Relaxed point defects in MgSe (P42/mnm)

Each is one defect in a periodic cell, named by the atoms that it adds and removes. Nearby atoms may have rearranged, and its site needn't be the most stable one. Unless it was free, the lattice is the bulk crystal's, which may come from another functional.

One Se vacancy (Mg24Se23, charge -2), relaxed in r2SCAN:
47
Lattice="7.1648 7.1648 0 -7.1648 7.1648 0 0 0 12.8117" pbc="T T T"
Mg 1.222 1.283 0.004
Mg -0.826 5.689 0.355
Mg 1.738 4.886 1.778
Se 4.7 4.969 2.017
Se 2.176 9.22 1.979
Mg -2.346 9.508 2.007
Se -4.95 9.372 2.149
Mg 4.737 9.521 2.131
Mg 2.172 11.838 2.101
Se -2.467 4.919 2.28
Mg 5.778 5.883 4.161
Mg -5.965 8.337 4.234
Mg 1.234 8.339 4.184
Se -1.365 8.545 4.223
Se 1.362 5.771 4.3
Mg -1.213 5.924 4.26
Se 5.761 8.495 4.261
Se 1.219 12.89 4.259
Se 2.209 9.401 6.347
Mg -2.358 2.369 6.401
Mg -4.81 4.839 6.393
Mg 2.369 4.811 6.422
Se -2.212 4.96 6.448
Se -4.938 9.369 6.376
Mg -2.339 9.498 6.39
Se -2.188 12.097 6.413
Se -1.309 1.399 8.538
Se -5.669 5.952 8.548
Mg 1.248 8.384 8.526
Se -1.369 8.497 8.537
Mg -1.105 13.126 8.522
Mg 1.307 1.395 8.639
Se 1.408 5.804 8.551
Mg -1.176 5.901 8.637
Se 2.218 9.525 10.587
Se -2.061 12.059 10.604
Mg -2.379 2.407 10.664
Mg -4.721 4.905 10.713
Se 2.243 2.462 10.783
Se -2.103 4.976 10.84
Mg -2.296 9.473 10.758
Mg 2.474 5.365 10.986
Mg 1.537 7.794 12.561
Se -1.374 1.398 12.8
Mg 5.855 5.968 12.779
Se -1.198 8.363 12.803
Se 1.304 13.012 12.809

One Se vacancy (Mg24Se23, charge -1, atomic moments summing to 0.3 μB), relaxed in r2SCAN:
47
Lattice="7.1648 7.1648 0 -7.1648 7.1648 0 0 0 12.8117" pbc="T T T"
Se -5.813 5.815 0
Mg -0.885 5.757 0.215
Mg 1.942 4.933 1.813
Se 4.726 4.987 2.034
Se 2.209 9.242 2.008
Mg -2.37 9.527 2.039
Se 2.187 2.26 2.118
Mg 4.781 9.486 2.137
Mg 2.28 11.861 2.103
Se -2.322 4.899 2.214
Mg 5.825 5.894 4.187
Mg -5.953 8.366 4.233
Mg 1.225 8.363 4.206
Se -1.377 8.554 4.227
Se 1.275 12.913 4.232
Se 1.342 5.785 4.258
Mg -1.237 5.941 4.28
Se 5.78 8.495 4.273
Mg -2.36 2.369 6.403
Mg -4.831 4.841 6.399
Mg 2.351 4.817 6.402
Se -2.232 4.965 6.446
Se -4.943 9.377 6.382
Se 2.206 9.404 6.361
Mg -2.349 9.516 6.395
Se -2.208 12.111 6.411
Se -1.315 1.386 8.529
Mg 1.236 8.392 8.523
Mg -1.163 13.119 8.543
Mg 1.289 1.343 8.612
Se 1.384 5.809 8.556
Se -5.718 5.89 8.576
Mg -1.201 5.926 8.612
Se -1.375 8.526 8.553
Se 2.253 9.427 10.629
Mg -2.333 2.369 10.666
Mg -4.727 4.835 10.713
Mg -2.329 9.512 10.744
Se -2.177 12.112 10.657
Se 2.213 2.431 10.762
Se -2.107 4.946 10.804
Mg 2.342 5.196 10.947
Mg 1.429 7.925 12.641
Mg 1.238 1.244 12.807
Se -1.353 1.365 12.806
Mg 5.922 5.94 12.799
Se -1.228 8.397 12.806

One Mg vacancy (Mg23Se24, charge -2), relaxed in r2SCAN:
47
Lattice="7.1648 7.1648 0 -7.1648 7.1648 0 0 0 12.8117" pbc="T T T"
Se 1.362 5.838 -0.001
Mg -1.232 5.944 -0.001
Se -1.328 8.539 -0.001
Se 1.394 12.931 0.002
Se 2.213 2.217 2.084
Mg 2.348 4.726 2.116
Se -2.229 4.941 2.143
Se 4.955 4.969 2.112
Mg -2.444 9.524 2.114
Mg 4.825 9.489 2.075
Mg 2.32 11.975 2.079
Se 2.224 9.374 2.173
Mg 5.945 5.951 4.237
Mg -5.883 8.443 4.18
Se -1.346 1.378 4.271
Se -5.793 5.813 4.27
Se 1.356 5.801 4.273
Mg -1.236 5.938 4.253
Mg 1.221 8.386 4.273
Se -1.363 8.532 4.269
Mg -2.334 2.348 6.404
Mg -4.825 4.831 6.405
Mg 2.346 4.79 6.405
Se -2.224 4.949 6.405
Se 4.947 4.954 6.404
Se -4.954 9.373 6.405
Se 2.228 9.392 6.405
Mg -2.373 9.518 6.404
Se -1.35 1.378 8.538
Se -5.798 5.814 8.539
Se 1.357 5.801 8.538
Mg 1.223 8.387 8.537
Se -1.362 8.532 8.538
Mg 1.278 1.278 8.629
Mg -1.235 5.939 8.555
Mg 5.94 5.95 8.573
Se 2.22 9.381 10.637
Se 2.213 2.212 10.725
Mg 2.346 4.721 10.695
Se -2.231 4.944 10.665
Se 4.953 4.965 10.698
Mg -2.444 9.521 10.694
Mg 4.82 9.492 10.732
Mg 2.318 11.982 10.731
Se -1.377 1.407 12.808
Mg 6.049 6.057 12.809
Mg 1.256 8.423 12.81

One Mg vacancy (Mg23Se24, charge -1, atomic moments summing to 0.6 μB), relaxed in r2SCAN:
47
Lattice="7.1648 7.1648 0 -7.1648 7.1648 0 0 0 12.8117" pbc="T T T"
Se 1.38 5.838 0.003
Se 5.773 8.538 0.023
Se 2.169 2.22 2.086
Mg -2.316 2.374 2.137
Mg 2.329 4.747 2.131
Mg -4.805 4.856 2.122
Se -2.213 4.971 2.135
Se 2.241 9.415 2.135
Mg -2.453 9.501 2.104
Se -2.223 12.105 2.119
Mg 1.256 1.276 4.213
Mg 5.931 5.941 4.247
Se -1.358 1.367 4.284
Se -5.805 5.821 4.27
Se 1.362 5.821 4.274
Mg -1.226 5.956 4.27
Mg 1.227 8.408 4.257
Se -1.363 8.544 4.253
Mg -2.344 2.352 6.413
Mg -4.821 4.821 6.397
Mg 2.348 4.804 6.41
Se -2.223 4.95 6.405
Se 4.942 4.953 6.401
Se -4.942 9.382 6.407
Se 2.224 9.389 6.406
Mg -2.357 9.522 6.401
Se -1.346 1.365 8.538
Mg -1.22 5.947 8.54
Se -1.345 8.536 8.538
Se 1.355 12.969 8.525
Se 1.368 5.798 8.558
Mg 5.928 5.938 8.559
Mg -5.893 8.419 8.599
Mg 1.242 8.39 8.554
Mg -2.292 2.365 10.696
Mg 2.329 4.71 10.705
Mg -4.8 4.831 10.663
Se -2.207 4.962 10.675
Se -4.97 9.334 10.732
Se 2.264 9.392 10.673
Mg -2.439 9.492 10.681
Se -2.226 12.098 10.684
Mg -1.204 5.963 12.81
Mg 5.953 5.992 12.803
Mg 1.245 8.418 12.81
Se -1.334 8.545 12.805
Se 1.332 12.873 12.787

One interstitial Se atom (Mg24Se25, charge -2), relaxed in r2SCAN:
49
Lattice="7.1648 7.1648 0 -7.1648 7.1648 0 0 0 12.8117" pbc="T T T"
Mg -1.379 6.321 0.149
Mg -5.785 8.009 0.147
Se -3.582 7.165 1.082
Mg -4.426 4.948 1.981
Mg -2.737 9.382 1.982
Mg -2.093 2.145 2.172
Se 1.714 2.555 2.238
Se -1.711 4.613 2.24
Se 4.7 4.887 2.152
Mg 2.096 5.022 2.171
Se 2.468 9.443 2.153
Se -1.375 8.589 4.162
Mg 1.229 8.571 4.201
Mg -1.228 12.928 4.2
Se 1.376 12.908 4.161
Mg 1.178 1.186 4.267
Mg -1.174 5.981 4.269
Se 1.416 6.013 4.424
Se 5.753 8.321 4.425
Mg 2.408 4.783 6.409
Mg -4.855 4.872 6.359
Se -2.259 4.98 6.397
Se -4.904 9.352 6.396
Mg -2.308 9.46 6.361
Se 2.166 9.453 6.427
Mg 4.759 9.549 6.409
Se -2.163 12.044 6.426
Se -1.293 1.432 8.514
Se 1.293 5.734 8.513
Se -5.782 5.837 8.541
Mg 5.954 6.001 8.525
Mg 1.213 8.33 8.526
Se -1.381 8.495 8.542
Mg -1.29 5.899 8.58
Mg -5.874 8.433 8.579
Se 4.736 5.005 10.515
Se 2.429 9.326 10.516
Mg -2.179 2.363 10.742
Mg 2.179 4.804 10.741
Mg -2.386 9.581 10.666
Mg 2.388 11.915 10.663
Se 2.172 2.199 10.776
Se -2.171 4.967 10.777
Se -1.035 9.037 12.703
Se 1.036 12.46 12.699
Se 1.289 6.044 12.782
Se 5.876 8.288 12.783
Mg 1.432 8.647 12.767
Mg -1.431 12.849 12.766

One interstitial Se atom (Mg24Se25, charge -1, atomic moments summing to 0.6 μB), relaxed in r2SCAN:
49
Lattice="7.1648 7.1648 0 -7.1648 7.1648 0 0 0 12.8117" pbc="T T T"
Mg 1.397 8.579 0.019
Mg -1.397 12.92 0.019
Mg -1.293 6.082 0.065
Mg -5.872 8.253 0.064
Se -3.589 7.16 0.615
Mg -4.403 4.965 2.043
Mg -2.76 9.364 2.042
Se 1.783 2.514 2.229
Se -1.779 4.654 2.231
Se 4.776 4.86 2.181
Mg 2.194 5.011 2.186
Mg 4.973 9.323 2.188
Se 2.392 9.47 2.181
Se -5.72 5.826 4.159
Se -1.445 8.504 4.16
Mg 1.176 8.554 4.224
Mg -1.175 12.944 4.223
Mg 1.146 1.24 4.309
Mg -1.142 5.927 4.31
Se 1.438 5.999 4.403
Se 5.731 8.335 4.404
Se 2.233 2.232 6.409
Mg 2.459 4.818 6.41
Mg -4.829 4.91 6.377
Se -2.232 4.936 6.409
Mg -2.334 9.423 6.377
Se 2.111 9.498 6.42
Mg 4.708 9.515 6.41
Se -2.109 12 6.42
Se 1.37 5.822 8.496
Mg 1.187 8.403 8.538
Se 5.796 8.509 8.497
Mg -1.185 13.093 8.538
Mg 1.22 1.282 8.551
Se -5.749 5.858 8.574
Mg -1.218 5.886 8.551
Se -1.413 8.475 8.574
Se 4.837 4.962 10.593
Se 2.329 9.37 10.593
Mg -2.259 2.282 10.697
Se 2.106 2.305 10.704
Mg -4.712 4.798 10.686
Se -2.102 4.863 10.704
Mg 2.26 4.886 10.696
Mg -2.449 9.535 10.687
Se 1.336 6.002 12.801
Se 5.83 8.331 12.802
Se -1.136 8.932 12.794
Se 1.135 12.556 12.792

One interstitial Mg atom (Mg25Se24, charge +1, atomic moments summing to 0.3 μB), loosely relaxed in r2SCAN:
49
Lattice="7.1648 7.1648 0 -7.1648 7.1648 0 0 0 12.8117" pbc="T T T"
Se -1.247 8.583 0.082
Se 1.249 12.917 0.078
Mg -3.579 7.171 0.756
Se -2.389 5.066 2.068
Se -4.772 9.267 2.07
Mg -2.362 2.382 2.155
Mg 2.362 4.786 2.155
Se 4.909 5.099 2.196
Se 2.254 9.236 2.196
Mg -2.115 9.743 2.223
Mg 2.119 11.758 2.219
Se -1.283 1.465 4.26
Se 1.284 5.701 4.261
Mg -1.289 5.935 4.264
Mg 5.931 6.036 4.345
Mg 1.236 8.296 4.345
Mg -5.874 8.396 4.266
Se -1.339 8.528 4.297
Se 1.341 12.968 4.295
Mg -2.336 2.377 6.413
Mg 2.338 4.789 6.413
Se -2.258 4.962 6.391
Se 4.925 4.952 6.405
Se -4.905 9.369 6.394
Se 2.242 9.379 6.405
Mg -2.327 9.528 6.441
Mg 2.329 11.967 6.439
Se -1.342 1.342 8.518
Se 1.345 5.825 8.519
Mg -1.238 5.945 8.509
Mg -5.924 8.385 8.512
Mg 1.233 8.406 8.538
Mg -1.232 13.089 8.537
Se -1.351 8.531 8.574
Se 1.352 12.965 8.572
Se 2.227 2.229 10.641
Mg 2.37 4.806 10.603
Se -2.225 4.935 10.636
Mg 4.797 9.524 10.602
Mg -4.817 4.833 10.708
Se 2.218 9.403 10.679
Mg -2.345 9.498 10.71
Se -2.216 12.092 10.679
Mg 1.1 1.313 12.707
Mg -1.102 5.855 12.703
Se 1.434 5.747 12.796
Mg 5.827 5.984 12.805
Mg 1.34 8.347 12.804
Se 5.729 8.584 12.797

Se in place of one Mg atom (Mg23Se25, charge -2), loosely relaxed in r2SCAN:
48
Lattice="7.1648 7.1648 0 -7.1648 7.1648 0 0 0 12.8117" pbc="T T T"
Se 1.348 5.958 0.032
Se -1.295 8.633 0.032
Mg 1.307 8.616 0.002
Se -1.359 1.548 0.063
Se 0.988 11.865 0.131
Se 2.269 2.301 2.126
Mg 2.325 4.817 2.137
Se -2.277 5.03 2.134
Se 4.901 5.137 2.103
Mg -2.394 9.685 2.135
Mg -2.301 2.398 2.16
Mg 2.338 11.88 2.219
Se 2.318 9.264 2.295
Mg 5.928 6.04 4.23
Mg -5.814 8.504 4.215
Se -1.259 1.469 4.32
Se 1.281 5.74 4.328
Se -5.803 5.86 4.257
Mg -1.29 5.998 4.263
Mg 1.234 8.309 4.335
Se -1.338 8.596 4.274
Mg 2.339 11.936 6.328
Mg 2.333 4.76 6.438
Se -2.241 4.99 6.415
Se 4.917 5.005 6.374
Se 2.307 9.341 6.397
Mg -2.325 9.568 6.421
Mg -2.267 2.386 6.453
Se -4.891 9.344 6.465
Se 1.326 12.864 8.418
Mg 5.923 5.967 8.544
Mg 1.292 8.365 8.53
Se -1.274 1.394 8.57
Se 1.348 5.778 8.562
Mg -1.233 5.989 8.556
Mg -5.845 8.294 8.639
Se -1.292 8.588 8.553
Se 2.33 9.369 10.571
Mg -2.278 2.372 10.741
Mg -4.8 4.901 10.665
Se -2.18 4.979 10.669
Se 4.911 5.067 10.696
Se -4.854 9.41 10.658
Mg -2.314 9.622 10.713
Mg 2.32 4.826 10.772
Se -5.463 7.011 11.975
Mg -1.244 6.046 12.808
Mg 6.097 6.223 12.756

Se in place of one Mg atom (Mg23Se25, charge -4), loosely relaxed in r2SCAN:
48
Lattice="7.1648 7.1648 0 -7.1648 7.1648 0 0 0 12.8117" pbc="T T T"
Se 1.929 1.931 1.44
Se 4.919 5.024 1.879
Mg -2.282 2.306 1.993
Mg 2.296 11.943 2.024
Mg 2.256 4.448 2.1
Se -2.252 4.937 2.069
Se 2.288 9.346 2.058
Mg -2.713 9.489 2.06
Mg -5.761 8.531 3.938
Mg 5.83 5.862 4.131
Se -1.2 8.537 4.117
Se -1.318 1.356 4.179
Se 1.301 5.877 4.194
Mg -1.214 6.013 4.16
Mg 1.296 8.384 4.186
Se -3.978 10.316 4.162
Se 1.32 12.968 4.166
Mg 2.319 4.492 6.188
Mg -2.585 9.486 6.157
Mg -2.29 2.343 6.307
Se -2.267 4.961 6.296
Se 2.264 9.416 6.336
Mg 2.285 12.041 6.326
Se 4.963 4.987 6.426
Se -5.146 9.079 6.762
Se 1.325 5.72 8.378
Mg -1.255 5.943 8.442
Mg 1.186 8.305 8.38
Se -1.39 8.531 8.372
Mg 5.884 5.937 8.524
Se 5.713 8.517 8.516
Se 1.288 12.831 8.549
Mg -6.016 8.286 8.876
Se 2.147 9.244 10.55
Mg 2.281 4.724 10.603
Se -2.288 4.927 10.56
Se 4.892 4.967 10.623
Mg -2.435 9.514 10.564
Mg 4.715 9.473 10.642
Mg 2.273 11.823 10.65
Se -4.926 9.388 10.763
Se -1.404 1.424 12.664
Mg -1.277 5.946 12.721
Mg 6.029 6.075 12.69
Se -1.383 8.536 12.735
Se 1.345 12.759 12.704
Se 1.301 5.784 12.764
Mg 1.186 8.363 12.775

Se in place of one Mg atom (Mg23Se25, charge +1, atomic moments summing to 0.6 μB), relaxed in r2SCAN:
48
Lattice="7.1648 7.1648 0 -7.1648 7.1648 0 0 0 12.8117" pbc="T T T"
Mg -2.334 2.379 2.145
Mg 2.339 4.926 2.124
Se -2.244 4.966 2.129
Se 4.908 4.961 2.145
Se 2.238 9.361 2.131
Mg -2.268 9.549 2.149
Se 2.255 2.261 2.202
Mg 2.365 11.931 2.2
Mg 1.186 1.188 4.332
Se -1.37 1.373 4.276
Se 1.327 5.781 4.276
Mg -1.259 5.94 4.277
Mg 5.899 5.953 4.282
Mg 1.236 8.375 4.276
Se -1.347 8.528 4.273
Se 1.321 12.953 4.27
Mg -2.369 2.374 6.401
Mg 2.343 4.806 6.402
Se 4.921 4.949 6.401
Se -2.262 4.957 6.401
Se -4.918 9.379 6.402
Se 2.217 9.374 6.402
Mg -2.327 9.53 6.402
Mg 2.323 11.958 6.401
Mg 1.187 1.189 8.471
Se -1.369 1.373 8.526
Se 1.327 5.779 8.527
Mg -1.26 5.938 8.526
Mg 5.901 5.953 8.521
Mg 1.237 8.373 8.527
Se -1.347 8.526 8.53
Se 1.322 12.954 8.532
Se 2.256 2.26 10.602
Mg 2.365 11.93 10.602
Mg -2.333 2.378 10.657
Mg 2.342 4.926 10.679
Se -2.243 4.965 10.674
Se 4.911 4.96 10.658
Se 2.239 9.36 10.671
Mg -2.267 9.548 10.654
Se 1.32 5.822 12.807
Mg -1.266 5.959 12.807
Mg 5.819 5.962 12.807
Se -5.445 8.227 12.807
Mg 1.219 8.408 12.807
Se -1.37 8.55 12.807
Se 5.796 8.521 12.807
Se 1.258 12.817 12.806

Se in place of one Mg atom (Mg23Se25, charge -1, atomic moments summing to 0.6 μB), relaxed in r2SCAN:
48
Lattice="7.1648 7.1648 0 -7.1648 7.1648 0 0 0 12.8117" pbc="T T T"
Se 1.34 5.89 0.04
Mg 5.812 6.009 0.019
Mg -1.237 6.069 0.011
Mg 1.304 8.502 0.015
Se -1.285 8.654 0.037
Se 1.016 12.122 0.156
Se 2.242 2.259 2.116
Mg -2.132 2.375 2.118
Se -2.208 4.992 2.132
Mg 2.273 4.766 2.18
Se 4.85 5.074 2.19
Se 2.443 9.243 2.2
Mg -2.422 9.625 2.159
Mg 2.401 11.841 2.253
Mg -5.786 8.456 4.222
Se -1.225 1.449 4.312
Se -5.785 5.816 4.272
Se 1.302 5.766 4.337
Mg -1.261 6.011 4.284
Mg 5.955 6.025 4.268
Mg 1.298 8.338 4.279
Se -1.285 8.61 4.257
Mg -2.274 2.413 6.414
Mg 2.339 4.769 6.441
Se -2.246 5.011 6.425
Se 4.924 5.018 6.397
Se 2.306 9.346 6.397
Se -4.849 9.351 6.429
Mg -2.28 9.58 6.409
Mg 2.341 11.938 6.375
Se -1.277 1.441 8.547
Mg 5.912 6.014 8.538
Mg 1.299 8.363 8.535
Se 1.316 12.903 8.468
Se 1.311 5.773 8.562
Mg -1.272 6 8.58
Mg -5.856 8.341 8.557
Se -1.281 8.597 8.554
Se 2.321 9.355 10.629
Se -4.852 9.452 10.588
Mg -2.276 2.417 10.699
Mg 2.304 4.857 10.739
Se -2.3 5.042 10.722
Se 4.883 5.036 10.656
Mg -2.295 9.602 10.696
Mg 2.242 12.016 10.687
Se -5.621 7.302 12.003
Se -1.219 1.379 12.765

Se in place of one Mg atom (Mg23Se25, charge -3, atomic moments summing to 0.6 μB), relaxed in r2SCAN:
48
Lattice="7.1648 7.1648 0 -7.1648 7.1648 0 0 0 12.8117" pbc="T T T"
Se 1.301 6.018 0.031
Se -1.291 1.603 0.052
Mg 1.169 8.731 0.051
Se 0.827 11.391 0.179
Mg 2.347 4.9 2.112
Se -2.317 4.987 2.135
Se 4.919 5.203 2.054
Mg -2.367 9.745 2.085
Mg 2.29 11.725 2.144
Mg -2.239 2.36 2.173
Se 2.292 2.378 2.185
Se 2.427 9.097 2.35
Se -5.799 5.82 4.197
Mg -1.309 6.009 4.227
Mg 5.927 6.033 4.207
Mg -5.775 8.477 4.224
Se 1.254 5.707 4.344
Se -1.316 8.615 4.252
Se -1.213 1.465 4.358
Mg 1.254 8.276 4.369
Mg 2.325 11.972 6.322
Mg 2.311 4.699 6.444
Se -2.251 5.033 6.404
Se 4.902 4.996 6.358
Se 2.315 9.374 6.4
Mg -2.328 9.555 6.413
Mg -2.254 2.421 6.461
Se -4.883 9.278 6.502
Se 1.312 5.841 8.492
Mg 5.941 5.976 8.52
Mg 1.263 8.413 8.514
Se 1.336 12.838 8.458
Se -1.241 1.401 8.551
Mg -1.266 6.025 8.573
Se -1.319 8.634 8.578
Mg -5.807 8.272 8.78
Se 2.279 2.532 10.597
Se -2.236 4.941 10.631
Se 2.355 9.256 10.575
Mg -2.271 2.345 10.729
Mg 2.374 5.047 10.727
Se 4.972 5.182 10.714
Mg -2.378 9.731 10.733
Mg 2.259 11.97 10.814
Se -5.412 6.987 12.009
Mg -0.724 13.458 12.678
Mg -1.289 5.961 12.778
Se -1.457 8.525 12.807

Mg in place of one Se atom (Mg25Se23, charge +4), relaxed in r2SCAN:
48
Lattice="7.1648 7.1648 0 -7.1648 7.1648 0 0 0 12.8117" pbc="T T T"
Se -1.451 1.603 -0.001
Mg -1.05 5.539 0.002
Mg 5.831 6.151 0.001
Se -1.053 8.192 0
Se -4.553 9.042 2.005
Se -2.389 5.191 2.054
Se -1.969 12.036 2.125
Mg -2.339 2.514 2.243
Se 2.27 9.382 2.23
Mg -1.882 9.451 2.167
Mg 2.141 11.943 2.237
Mg 2.83 4.349 2.74
Se 1.28 5.667 4.123
Se -1.107 1.446 4.161
Mg -1.307 5.989 4.311
Mg 6.01 6.021 4.338
Mg -5.711 8.262 4.306
Mg 1.35 8.265 4.358
Se -1.201 8.55 4.381
Se 1.398 12.879 4.405
Mg -2.048 2.275 6.405
Mg 2.211 4.846 6.406
Se -2.128 4.859 6.409
Se 4.809 5.124 6.406
Se 2.532 9.133 6.403
Se -4.831 9.426 6.402
Mg -2.267 9.697 6.405
Mg 2.48 11.721 6.403
Mg 1.35 8.266 8.447
Se -1.202 8.549 8.428
Se 1.396 12.882 8.399
Mg -1.304 5.988 8.505
Mg 6.009 6.025 8.473
Mg -5.711 8.265 8.499
Se -1.106 1.45 8.65
Se 1.285 5.668 8.692
Mg 2.834 4.352 10.076
Mg -2.341 2.515 10.569
Se 2.269 9.388 10.572
Mg -1.877 9.452 10.642
Mg 2.135 11.946 10.568
Se -1.964 12.036 10.687
Se -2.392 5.194 10.761
Se -4.549 9.042 10.802
Mg 1.025 1.437 12.81
Se -5.819 5.888 12.81
Mg -3.535 7.146 12.796
Mg 1.39 8.957 12.807

Mg in place of one Se atom (Mg25Se23, charge -2, atomic moments summing to 0.5 μB), relaxed in r2SCAN:
48
Lattice="7.1648 7.1648 0 -7.1648 7.1648 0 0 0 12.8117" pbc="T T T"
Se -1.115 1.426 0.01
Mg -0.68 5.927 0.011
Mg 5.645 5.947 0.001
Mg 0.979 3.4 0.153
Mg 2.146 5.729 1.538
Se -4.873 8.905 1.986
Mg -2.377 9.583 2.04
Mg -2.244 2.509 2.125
Se -2.303 5.098 2.071
Se 4.717 5.022 2.183
Se 2.369 9.37 2.188
Mg 2.318 11.943 2.174
Se 1.32 5.783 4.203
Mg -1.25 6.019 4.208
Mg -5.886 8.307 4.245
Mg 1.249 8.359 4.245
Se -1.346 8.641 4.247
Se -1.297 1.43 4.265
Mg 5.824 5.977 4.251
Se 1.24 12.875 4.31
Mg -2.308 2.423 6.402
Mg 2.247 4.859 6.406
Se -2.264 5.028 6.4
Se 4.848 5.039 6.42
Se 2.268 9.327 6.41
Se -4.923 9.378 6.387
Mg -2.335 9.602 6.406
Mg 2.316 11.919 6.413
Se -1.275 1.455 8.537
Se 1.282 12.926 8.52
Se 1.301 5.739 8.623
Mg -1.265 5.992 8.611
Mg 5.856 6.007 8.566
Mg 1.243 8.311 8.55
Mg -5.861 8.369 8.568
Se -1.354 8.62 8.562
Se 4.723 5.053 10.622
Se 2.392 9.315 10.596
Mg 2.324 11.867 10.608
Mg -2.216 2.497 10.695
Se -2.305 5.083 10.762
Se -4.914 9.107 10.811
Mg -2.373 9.613 10.753
Mg 2.123 5.643 11.298
Mg -5.645 7.655 12.735
Mg 1.424 8.216 12.8
Se -1.205 8.637 12.795
Se 1.035 12.404 12.78

Mg in place of one Se atom (Mg25Se23, charge -4), relaxed in r2SCAN:
48
Lattice="7.1648 7.1648 0 -7.1648 7.1648 0 0 0 12.8117" pbc="T T T"
Se -1.347 1.359 0.044
Mg 1.061 2.507 0.112
Mg 1.528 7.51 0.316
Mg -0.078 5.121 0.846
Mg 2.521 4.878 1.713
Mg -2.386 2.414 2.138
Mg -2.162 9.427 2.06
Mg 2.167 11.884 2.061
Se -2.435 4.97 2.173
Se -4.664 9.111 2.217
Se 2.231 9.298 2.211
Se -2.044 12.038 2.197
Mg -1.093 5.858 4.109
Se -1.265 1.364 4.262
Se 1.474 5.575 4.309
Mg 1.365 8.142 4.274
Mg -5.807 8.285 4.257
Se -1.211 8.462 4.297
Se 1.32 12.853 4.327
Mg -1.233 13.087 4.31
Se -2.253 4.925 6.252
Mg -2.294 2.339 6.389
Se -4.827 9.201 6.445
Mg -2.246 9.43 6.425
Mg 2.336 11.821 6.406
Se -2.232 12.035 6.421
Mg 2.335 4.661 6.474
Se 2.296 9.224 6.459
Mg -1.23 5.863 8.38
Se -1.275 1.397 8.521
Mg 5.867 5.953 8.547
Se 1.257 12.787 8.503
Se 1.308 5.628 8.558
Mg -5.854 8.228 8.596
Se -1.29 8.514 8.629
Mg 1.334 8.194 8.667
Se -2.478 4.981 10.396
Se 4.696 5.22 10.614
Se -4.933 9.321 10.616
Mg -2.469 9.839 10.644
Mg -2.322 2.395 10.708
Mg 2.159 11.754 10.722
Se 2.315 9.177 10.782
Mg 1.879 5.062 11.379
Mg -0.866 6.713 11.589
Se -1.141 9.06 12.605
Se 1.296 12.905 12.76
Mg -1.23 13.056 12.769

Mg in place of one Se atom (Mg25Se23, charge +3, atomic moments summing to 0.2 μB), relaxed in r2SCAN:
48
Lattice="7.1648 7.1648 0 -7.1648 7.1648 0 0 0 12.8117" pbc="T T T"
Mg 1.111 1.399 -0.001
Se -1.376 1.538 0
Mg -0.622 5.529 0.004
Se -1.105 8.315 0.001
Mg 1.411 8.739 0
Se -2.304 5.185 1.979
Se -4.58 9.059 2.029
Se -2.14 12.128 2.101
Mg -2.278 2.509 2.194
Se 2.333 9.336 2.205
Mg -1.97 9.55 2.171
Mg 2.228 11.902 2.221
Mg 2.544 4.478 2.34
Se -1.125 1.483 4.193
Se 1.282 5.633 4.164
Mg -1.299 6.004 4.278
Mg 5.935 6.046 4.299
Mg 1.366 8.238 4.335
Mg -5.724 8.275 4.293
Se -1.182 8.576 4.338
Se 1.339 12.867 4.339
Mg -2.105 2.354 6.406
Mg 2.278 4.757 6.403
Se -2.213 4.945 6.405
Se 4.85 5.102 6.405
Se 2.482 9.174 6.405
Se -4.786 9.342 6.405
Mg -2.227 9.67 6.405
Mg 2.388 11.773 6.403
Mg -1.3 6 8.532
Mg 5.941 6.046 8.508
Mg 1.366 8.237 8.475
Mg -5.719 8.273 8.517
Se -1.183 8.573 8.473
Se 1.344 12.866 8.47
Se -1.12 1.484 8.617
Se 1.282 5.631 8.642
Mg 2.555 4.472 10.455
Mg -2.276 2.506 10.617
Se 2.334 9.332 10.604
Mg -1.963 9.548 10.641
Mg 2.232 11.898 10.588
Se -2.132 12.126 10.705
Se -2.299 5.181 10.834
Se -4.575 9.055 10.782
Se -5.768 5.84 12.809
Mg 5.882 6.112 12.81
Mg -3.365 6.913 12.807

Mg in place of one Se atom (Mg25Se23, charge +1, atomic moments summing to 0.3 μB), relaxed in r2SCAN:
48
Lattice="7.1648 7.1648 0 -7.1648 7.1648 0 0 0 12.8117" pbc="T T T"
Se -1.137 1.342 0.002
Mg -5.647 7.827 0.001
Se -1.297 8.543 0.005
Mg -1.053 5.924 0.059
Mg 2.349 5.169 1.729
Se 2.128 2.236 1.961
Mg -2.293 2.357 2.135
Se -2.259 4.953 2.142
Se 2.298 9.252 2.147
Mg -2.416 9.557 2.13
Se 4.916 4.972 2.155
Mg 2.383 11.846 2.314
Se 1.365 5.765 4.137
Mg 1.216 1.31 4.245
Se -1.409 8.526 4.245
Se -1.363 1.391 4.279
Se -5.817 5.869 4.276
Mg -1.227 5.922 4.272
Mg 5.918 5.97 4.295
Mg 1.186 8.347 4.283
Se 2.209 2.274 6.397
Mg -4.815 4.853 6.407
Mg 2.33 4.869 6.4
Se -2.221 4.954 6.421
Se 4.93 4.96 6.406
Se 2.177 9.407 6.401
Mg -2.362 9.531 6.406
Mg 4.777 9.542 6.405
Se -1.344 1.38 8.519
Mg 1.183 8.347 8.515
Mg -1.192 13.126 8.496
Mg 1.235 1.32 8.558
Se -5.76 5.88 8.556
Mg -1.211 5.905 8.573
Se -1.414 8.506 8.567
Se 1.382 5.767 8.666
Mg 2.446 11.853 10.519
Se 2.307 9.263 10.643
Se -2.182 12.113 10.628
Mg -2.285 2.318 10.67
Se -2.178 4.918 10.734
Mg -2.407 9.542 10.683
Se 2.129 2.242 10.849
Mg 2.432 5.21 11.053
Mg 0.568 3.468 12.786
Mg 5.861 5.86 12.806
Mg 1.035 9.577 12.8
Se 1.273 12.445 12.81
